Relaxed structures: Fm-3m CaF2(111) on R-3m MgAl2Se4(0001)

7 cells of CaF2(111) on 7 of MgAl2Se4(0001), with [3-2-1] along [41-50]; the film is strained by +1.0% and +1.0% in the plane and −0.9% along its normal. The learned potential PET-MAD placed the film on the substrate, for up to three pairs of terminations. DFT then relaxed up to 6 Å on each side of the interface, with the rest of the substrate held and the rest of the film rigid, and the same atoms of each slab alone.

The interface (28 Al, 42 Ca, 84 F, 14 Mg and 56 Se atoms), relaxed in r2SCAN+rVV10:
224
Lattice="-1.9371 10.0654 0 -7.7483 -6.7102 0 0 0 56" pbc="T T F"
Se -7.745 -2.251 6.809
Se -3.871 -2.251 6.809
Se -5.808 1.104 6.809
Se -1.934 1.104 6.809
Se -7.745 4.459 6.809
Se -3.871 4.459 6.809
Se -1.934 7.814 6.809
Al -7.746 -4.488 7.869
Al -5.809 -1.133 7.869
Al -1.935 -1.133 7.869
Al -7.746 2.222 7.869
Al -3.872 2.222 7.869
Al -5.809 5.577 7.869
Al -1.935 5.577 7.869
Se -7.747 -4.474 10.153
Se -5.81 -1.119 10.153
Se -1.936 -1.119 10.153
Se -7.748 2.236 10.153
Se -3.873 2.236 10.153
Se -5.81 5.591 10.153
Se -1.936 5.591 10.153
Mg -7.748 -2.237 11.587
Mg -3.874 -2.237 11.587
Mg -5.811 1.118 11.587
Mg -1.937 1.118 11.587
Mg -7.748 4.473 11.587
Mg -3.874 4.473 11.587
Mg -1.937 7.829 11.587
Se -5.811 -3.355 13.019
Se -7.748 0 13.019
Se -3.874 0 13.019
Se 0 0 13.019
Se -5.811 3.355 13.019
Se -1.937 3.355 13.019
Se -3.874 6.71 13.019
Al -5.811 -3.355 15.304
Al -7.748 0 15.304
Al -3.874 0 15.304
Al 0 0 15.304
Al -5.811 3.355 15.304
Al -1.937 3.355 15.304
Al -3.874 6.71 15.304
Se -7.748 -2.237 16.356
Se -3.874 -2.237 16.356
Se -5.811 1.118 16.356
Se -1.937 1.118 16.356
Se -7.748 4.473 16.356
Se -3.874 4.473 16.356
Se -1.937 7.829 16.356
Se -5.811 -3.355 19.674
Se -7.748 0 19.674
Se -3.874 0 19.674
Se 0 0 19.674
Se -5.811 3.355 19.674
Se -1.937 3.355 19.674
Se -3.874 6.71 19.674
Al -7.748 -2.237 20.727
Al -3.874 -2.237 20.727
Al -5.811 1.118 20.727
Al -1.937 1.118 20.727
Al -7.748 4.473 20.727
Al -3.874 4.473 20.727
Al -1.937 7.829 20.727
Se -7.748 -2.237 23.011
Se -3.874 -2.237 23.011
Se -5.811 1.118 23.011
Se -1.937 1.118 23.011
Se -7.748 4.473 23.011
Se -3.874 4.473 23.011
Se -1.937 7.829 23.011
Mg -5.811 -3.355 24.444
Mg -7.748 0 24.444
Mg -3.874 0 24.444
Mg 0 0 24.444
Mg -5.811 3.355 24.444
Mg -1.937 3.355 24.444
Mg -3.874 6.71 24.444
Se -7.744 -4.476 25.884
Se -5.814 -1.117 25.879
Se -1.937 -1.115 25.889
Se -7.755 2.236 25.881
Se -3.877 2.233 25.871
Se -5.809 5.599 25.87
Se -1.933 5.587 25.876
Al -7.742 -4.478 28.169
Al -5.813 -1.117 28.165
Al -1.935 -1.115 28.175
Al -7.76 2.235 28.166
Al -3.877 2.229 28.154
Al -5.808 5.603 28.153
Al -1.928 5.585 28.16
Se -5.804 -3.346 29.224
Se -7.747 -0.001 29.229
Se -3.886 -0.007 29.227
Se -0.002 0.006 29.242
Se -1.942 3.336 29.207
Se -5.818 3.368 29.185
Se -3.852 6.703 29.21
F -6.592 -4.733 32.123
F -6.028 -0.893 32.101
F -2.418 0.572 32.123
F -9.079 1.499 32.11
F -5.46 2.926 32.218
F -1.88 4.428 32.167
F -4.975 6.782 32.164
Ca -7.413 -2.639 32.902
Ca -3.826 -1.199 32.893
Ca -0.22 0.23 32.874
Ca -6.865 1.177 32.904
Ca -3.252 2.633 32.918
Ca -6.322 5.021 32.92
Ca -2.721 6.476 32.901
F -5.224 -2.96 33.679
F -8.236 -0.558 33.676
F -4.641 0.85 33.676
F -1.043 2.317 33.668
F -7.706 3.258 33.668
F -4.096 4.718 33.678
F -3.547 8.547 33.657
F -7.422 -2.64 35.221
F -3.818 -1.212 35.215
F -0.226 0.233 35.207
F -6.86 1.192 35.218
F -3.264 2.629 35.219
F -6.317 5.024 35.221
F -2.711 6.472 35.215
Ca -5.206 -2.96 35.988
Ca -8.249 -0.565 35.987
Ca -4.649 0.87 35.986
Ca -1.05 2.308 35.984
Ca -7.699 3.266 35.983
Ca -4.097 4.709 35.987
Ca -3.544 8.544 35.98
F -5.48 2.95 36.75
F -6.589 -4.721 36.751
F -6.033 -0.885 36.751
F -2.437 0.552 36.75
F -9.079 1.513 36.75
F -1.885 4.388 36.75
F -4.927 6.783 36.75
F -5.204 -2.962 38.317
F -8.248 -0.565 38.317
F -4.651 0.873 38.317
F -1.053 2.31 38.317
F -7.695 3.269 38.317
F -4.097 4.707 38.317
F -3.544 8.541 38.317
Ca -6.588 -4.719 39.083
Ca -6.035 -0.885 39.083
Ca -2.437 0.553 39.083
Ca -9.079 1.511 39.083
Ca -5.481 2.949 39.083
Ca -1.884 4.387 39.083
Ca -4.928 6.784 39.083
F -7.419 -2.644 39.849
F -3.821 -1.206 39.849
F -0.224 0.232 39.849
F -6.865 1.191 39.849
F -3.268 2.629 39.849
F -6.312 5.025 39.849
F -2.715 6.463 39.849
F -6.588 -4.719 41.422
F -6.034 -0.885 41.422
F -2.437 0.553 41.422
F -9.078 1.512 41.422
F -5.481 2.95 41.422
F -1.883 4.387 41.422
F -4.927 6.784 41.422
Ca -7.418 -2.643 42.188
Ca -3.821 -1.205 42.188
Ca -0.223 0.233 42.188
Ca -6.865 1.192 42.188
Ca -3.267 2.63 42.188
Ca -6.311 5.026 42.188
Ca -2.714 6.464 42.188
F -5.205 -2.963 42.954
F -8.249 -0.567 42.954
F -4.652 0.871 42.954
F -1.054 2.309 42.954
F -7.696 3.268 42.954
F -4.098 4.706 42.954
F -3.545 8.54 42.954
F -7.418 -2.645 44.528
F -3.821 -1.207 44.528
F -0.223 0.231 44.528
F -6.865 1.189 44.528
F -3.267 2.627 44.528
F -6.311 5.024 44.528
F -2.714 6.462 44.528
Ca -5.208 -2.964 45.298
Ca -8.252 -0.567 45.298
Ca -4.655 0.87 45.298
Ca -1.057 2.308 45.298
Ca -7.699 3.267 45.298
Ca -4.101 4.705 45.298
Ca -3.548 8.539 45.298
F -6.589 -4.723 46.065
F -6.035 -0.889 46.065
F -2.438 0.549 46.065
F -9.079 1.508 46.065
F -5.482 2.946 46.065
F -1.885 4.384 46.065
F -4.928 6.78 46.065
F -5.199 -2.965 47.612
F -8.243 -0.568 47.612
F -4.646 0.87 47.612
F -1.048 2.308 47.612
F -7.689 3.266 47.612
F -4.092 4.704 47.612
F -3.539 8.539 47.612
Ca -6.586 -4.725 48.386
Ca -6.033 -0.89 48.386
Ca -2.435 0.548 48.386
Ca -9.077 1.506 48.386
Ca -5.479 2.944 48.386
Ca -1.882 4.382 48.386
Ca -4.926 6.779 48.386
F -7.414 -2.646 49.18
F -3.817 -1.208 49.18
F -0.22 0.23 49.18
F -6.861 1.189 49.18
F -3.264 2.627 49.18
F -6.308 5.023 49.18
F -2.71 6.461 49.18

The strained slab of Fm-3m CaF2(111) alone (42 Ca and 84 F atoms), relaxed in r2SCAN+rVV10:
126
Lattice="-1.9371 10.0654 0 -7.7483 -6.7102 0 0 0 30.24" pbc="T T F"
F -6.584 -4.719 6.578
F -6.03 -0.885 6.578
F -2.433 0.553 6.578
F -9.074 1.512 6.578
F -5.477 2.95 6.578
F -1.879 4.388 6.578
F -4.923 6.784 6.578
Ca -7.415 -2.642 7.369
Ca -3.818 -1.204 7.369
Ca -0.221 0.234 7.369
Ca -6.862 1.192 7.369
Ca -3.265 2.63 7.369
Ca -6.309 5.027 7.369
Ca -2.711 6.465 7.369
F -5.202 -2.963 8.144
F -8.245 -0.566 8.144
F -4.648 0.872 8.144
F -1.051 2.31 8.144
F -7.692 3.268 8.144
F -4.095 4.706 8.144
F -3.541 8.541 8.144
F -7.416 -2.643 9.689
F -3.819 -1.205 9.689
F -0.221 0.233 9.689
F -6.863 1.192 9.689
F -3.265 2.629 9.689
F -6.309 5.026 9.689
F -2.712 6.464 9.689
Ca -5.204 -2.962 10.458
Ca -8.248 -0.566 10.458
Ca -4.65 0.872 10.458
Ca -1.053 2.31 10.458
Ca -7.694 3.269 10.458
Ca -4.097 4.707 10.458
Ca -3.543 8.541 10.458
F -6.588 -4.72 11.226
F -6.034 -0.886 11.226
F -2.437 0.552 11.226
F -9.078 1.511 11.226
F -5.481 2.949 11.226
F -1.883 4.386 11.226
F -4.927 6.783 11.226
F -5.205 -2.963 12.8
F -8.249 -0.566 12.8
F -4.652 0.872 12.8
F -1.054 2.31 12.8
F -7.696 3.268 12.8
F -4.098 4.706 12.8
F -3.545 8.541 12.8
Ca -6.589 -4.72 13.566
Ca -6.035 -0.886 13.566
Ca -2.438 0.552 13.566
Ca -9.079 1.511 13.566
Ca -5.482 2.949 13.566
Ca -1.884 4.387 13.566
Ca -4.928 6.783 13.566
F -7.42 -2.644 14.332
F -3.822 -1.206 14.332
F -0.225 0.232 14.332
F -6.866 1.19 14.332
F -3.269 2.628 14.332
F -6.313 5.025 14.332
F -2.715 6.463 14.332
F -6.589 -4.72 15.905
F -6.035 -0.885 15.905
F -2.438 0.552 15.905
F -9.079 1.511 15.905
F -5.482 2.949 15.905
F -1.884 4.387 15.905
F -4.928 6.783 15.905
Ca -7.419 -2.643 16.671
Ca -3.822 -1.205 16.671
Ca -0.224 0.233 16.671
Ca -6.865 1.191 16.671
Ca -3.268 2.629 16.671
Ca -6.312 5.026 16.671
Ca -2.715 6.464 16.671
F -5.206 -2.964 17.437
F -8.25 -0.567 17.437
F -4.652 0.871 17.437
F -1.055 2.309 17.437
F -7.696 3.267 17.437
F -4.099 4.705 17.437
F -3.546 8.54 17.437
F -7.419 -2.646 19.01
F -3.821 -1.208 19.01
F -0.224 0.23 19.01
F -6.865 1.189 19.01
F -3.268 2.626 19.01
F -6.312 5.023 19.01
F -2.715 6.461 19.01
Ca -5.209 -2.965 19.78
Ca -8.253 -0.568 19.78
Ca -4.656 0.87 19.78
Ca -1.058 2.308 19.78
Ca -7.7 3.266 19.78
Ca -4.102 4.704 19.78
Ca -3.549 8.539 19.78
F -6.59 -4.724 20.548
F -6.036 -0.889 20.548
F -2.439 0.549 20.548
F -9.08 1.507 20.548
F -5.483 2.945 20.548
F -1.885 4.383 20.548
F -4.929 6.78 20.548
F -5.2 -2.965 22.095
F -8.244 -0.569 22.095
F -4.646 0.869 22.095
F -1.049 2.307 22.095
F -7.69 3.266 22.095
F -4.093 4.704 22.095
F -3.539 8.538 22.095
Ca -6.587 -4.725 22.868
Ca -6.033 -0.891 22.868
Ca -2.436 0.547 22.868
Ca -9.077 1.506 22.868
Ca -5.48 2.944 22.868
Ca -1.882 4.382 22.868
Ca -4.926 6.778 22.868
F -7.415 -2.646 23.662
F -3.818 -1.208 23.662
F -0.22 0.23 23.662
F -6.862 1.188 23.662
F -3.264 2.626 23.662
F -6.308 5.023 23.662
F -2.711 6.461 23.662
